Relaxed structures: R-3m Sr2NI(10-14) on F-43m ZnTe(110)

3 cells of Sr2NI(10-14) on 4 of ZnTe(110), with [20-2-1] along [1-10]; the film is strained by +1.4% and −4.3% in the plane and +0.9% along its normal. The learned potential PET-MAD placed the film on the substrate, for up to three pairs of terminations. DFT then relaxed up to 6 Å on each side of the interface, with the rest of the substrate held and the rest of the film rigid, and the same atoms of each slab alone.

The interface (21 I, 21 N, 42 Sr, 36 Te and 36 Zn atoms), relaxed in r2SCAN+rVV10:
156
Lattice="8.606 0 0 0 12.1707 0 0 0 53.76" pbc="T T F"
Te 2.148 4.4 7.406
Te 6.451 4.4 7.406
Te 2.148 10.485 7.406
Te 6.451 10.485 7.406
Zn 4.298 5.62 8.135
Zn 8.601 5.62 8.135
Zn 4.298 11.705 8.135
Zn 8.601 11.705 8.135
Zn 2.15 3.059 9.667
Zn 6.453 3.059 9.667
Zn 2.15 9.144 9.667
Zn 6.453 9.144 9.667
Te 4.3 1.528 9.772
Te 8.603 1.528 9.772
Te 4.3 7.613 9.772
Te 8.603 7.613 9.772
Te 2.152 4.547 11.876
Te 6.455 4.547 11.876
Zn 0.001 6.075 11.919
Zn 4.304 6.075 11.919
Te 2.152 10.633 11.876
Te 6.455 10.633 11.876
Zn 0.001 12.16 11.919
Zn 4.304 12.16 11.919
Te 0 1.521 14.042
Te 4.303 1.521 14.042
Zn 2.151 3.043 14.042
Zn 6.455 3.043 14.042
Te 0 7.607 14.042
Te 4.303 7.607 14.042
Zn 2.151 9.128 14.042
Zn 6.455 9.128 14.042
Zn 0 0 16.193
Zn 4.303 0 16.193
Te 2.151 4.564 16.193
Te 6.455 4.564 16.193
Zn 0 6.085 16.193
Zn 4.303 6.085 16.193
Te 2.151 10.649 16.193
Te 6.455 10.649 16.193
Te 0 1.521 18.345
Te 4.303 1.521 18.345
Zn 2.151 3.043 18.345
Zn 6.455 3.043 18.345
Te 0 7.607 18.345
Te 4.303 7.607 18.345
Zn 2.151 9.128 18.345
Zn 6.455 9.128 18.345
Zn -0.001 6.019 20.42
Zn 4.315 0.022 20.517
Te 2.163 4.534 20.499
Te 6.44 4.544 20.511
Zn 4.301 6.083 20.482
Te 2.145 10.7 20.455
Te 6.475 10.689 20.468
Zn 0.001 0.099 20.59
Te 0.014 7.628 22.514
Zn 2.045 2.89 22.56
Te 4.304 7.673 22.599
Zn 2.123 9.184 22.582
Zn 6.503 9.166 22.588
Te 4.33 1.533 22.706
Zn 6.57 2.997 22.651
Te 8.578 1.389 22.869
Zn 8.599 5.717 24.185
Zn 4.374 5.782 24.341
Zn 4.299 11.747 24.445
Te 1.997 10.639 24.733
Te 2.168 4.45 24.769
Te 6.508 4.459 24.923
Te 6.419 10.376 24.884
Zn 8.388 11.568 26.075
I 4.325 7.582 27.276
Sr 1.564 1.897 27.49
Sr 1.662 9.498 27.743
Sr 1.53 5.659 27.781
I 4.271 11.852 27.842
N 8.565 11.858 27.922
I 4.285 3.675 28.018
Sr 6.885 1.753 28.312
N 0.045 3.654 28.318
Sr 6.933 5.652 28.318
N 0.027 7.692 28.282
Sr 6.83 9.587 28.266
Sr 8.508 11.782 30.544
Sr 8.549 3.649 30.739
Sr 8.52 7.702 30.722
I 2.546 1.605 30.907
I 2.594 5.718 30.946
I 2.588 9.735 30.891
N 6.842 9.762 30.921
N 6.862 1.589 30.954
N 6.807 5.695 31.012
Sr 5.184 3.655 31.302
Sr 5.192 7.7 31.302
Sr 5.19 11.781 31.264
Sr 6.852 1.627 33.6
Sr 6.852 5.684 33.6
Sr 6.852 9.741 33.6
I 0.874 3.658 33.947
N 5.183 3.655 33.948
I 0.874 7.714 33.947
N 5.183 7.712 33.948
I 0.874 11.771 33.947
N 5.183 11.769 33.948
Sr 3.508 1.623 34.286
Sr 3.508 5.68 34.286
Sr 3.508 9.737 34.286
Sr 5.146 3.655 36.602
Sr 5.146 7.712 36.602
Sr 5.146 11.769 36.602
N 3.477 1.626 36.949
I 7.775 1.629 36.948
N 3.477 5.683 36.949
I 7.775 5.686 36.948
N 3.477 9.74 36.949
I 7.775 9.743 36.948
Sr 1.803 3.651 37.288
Sr 1.803 7.708 37.288
Sr 1.803 11.765 37.288
Sr 3.44 1.627 39.603
Sr 3.44 5.684 39.603
Sr 3.44 9.741 39.603
N 1.771 3.655 39.951
I 6.069 3.658 39.95
N 1.771 7.712 39.951
I 6.069 7.714 39.95
N 1.771 11.769 39.951
I 6.069 11.771 39.95
Sr 0.097 1.623 40.289
Sr 0.097 5.68 40.289
Sr 0.097 9.737 40.289
Sr 1.75 3.653 42.62
Sr 1.75 7.71 42.62
Sr 1.75 11.767 42.62
N 0.124 1.627 42.912
N 0.124 5.684 42.912
N 0.124 9.741 42.912
I 4.334 1.626 42.992
I 4.334 5.683 42.992
I 4.334 9.74 42.992
Sr 7.01 3.656 43.187
Sr 7.01 7.713 43.187
Sr 7.01 11.769 43.187
Sr 0.045 1.628 45.539
Sr 0.045 5.685 45.539
Sr 0.045 9.742 45.539
N 6.907 3.656 45.644
N 6.907 7.713 45.644
N 6.907 11.769 45.644
Sr 5.413 1.633 46.146
Sr 5.413 5.69 46.146
Sr 5.413 9.746 46.146
I 2.635 3.658 46.389
I 2.635 7.714 46.389
I 2.635 11.771 46.389

The strained slab of R-3m Sr2NI(10-14) alone (21 I, 21 N and 42 Sr atoms), relaxed in r2SCAN+rVV10:
84
Lattice="8.606 0 0 0 12.1707 0 0 0 32" pbc="T T F"
I 4.289 3.667 6.55
I 4.289 7.724 6.557
I 4.29 11.781 6.555
Sr 1.513 1.64 6.798
Sr 1.512 5.696 6.797
Sr 1.513 9.754 6.798
N 0.022 3.665 7.311
N 0.021 7.721 7.31
N 0.022 11.778 7.311
Sr 6.882 1.637 7.416
Sr 6.882 5.694 7.414
Sr 6.883 9.751 7.415
Sr 8.528 3.666 9.767
Sr 8.526 7.721 9.767
Sr 8.527 11.777 9.767
I 2.593 1.639 9.954
N 6.806 1.641 10.047
I 2.593 5.695 9.954
N 6.808 5.698 10.048
I 2.593 9.752 9.954
N 6.808 9.755 10.048
Sr 5.179 3.667 10.339
Sr 5.179 7.724 10.341
Sr 5.179 11.782 10.34
Sr 6.832 1.64 12.661
Sr 6.832 5.697 12.661
Sr 6.832 9.754 12.661
I 0.854 3.671 13.008
N 5.163 3.668 13.009
I 0.854 7.728 13.008
N 5.163 7.725 13.009
I 0.854 11.784 13.008
N 5.163 11.782 13.009
Sr 3.488 1.636 13.347
Sr 3.488 5.693 13.347
Sr 3.488 9.75 13.347
Sr 5.126 3.668 15.663
Sr 5.126 7.725 15.663
Sr 5.126 11.782 15.663
N 3.457 1.64 16.01
I 7.755 1.642 16.009
N 3.457 5.696 16.01
I 7.755 5.699 16.009
N 3.457 9.753 16.01
I 7.755 9.756 16.009
Sr 1.783 3.665 16.349
Sr 1.783 7.721 16.349
Sr 1.783 11.778 16.349
Sr 3.42 1.64 18.664
Sr 3.42 5.697 18.664
Sr 3.42 9.754 18.664
N 1.751 3.668 19.012
I 6.049 3.671 19.011
N 1.751 7.725 19.012
I 6.049 7.728 19.011
N 1.751 11.782 19.012
I 6.049 11.784 19.011
Sr 0.077 1.636 19.351
Sr 0.077 5.693 19.351
Sr 0.077 9.75 19.351
Sr 1.729 3.666 21.681
Sr 1.729 7.723 21.681
Sr 1.729 11.78 21.681
N 0.103 1.64 21.973
N 0.103 5.697 21.973
N 0.103 9.754 21.973
I 4.314 1.639 22.053
I 4.314 5.696 22.053
I 4.314 9.753 22.053
Sr 6.989 3.669 22.248
Sr 6.989 7.726 22.248
Sr 6.989 11.783 22.248
Sr 0.025 1.641 24.6
Sr 0.025 5.698 24.6
Sr 0.025 9.755 24.6
N 6.887 3.669 24.705
N 6.887 7.726 24.705
N 6.887 11.782 24.705
Sr 5.393 1.646 25.207
Sr 5.393 5.703 25.207
Sr 5.393 9.76 25.207
I 2.615 3.671 25.45
I 2.615 7.728 25.45
I 2.615 11.784 25.45
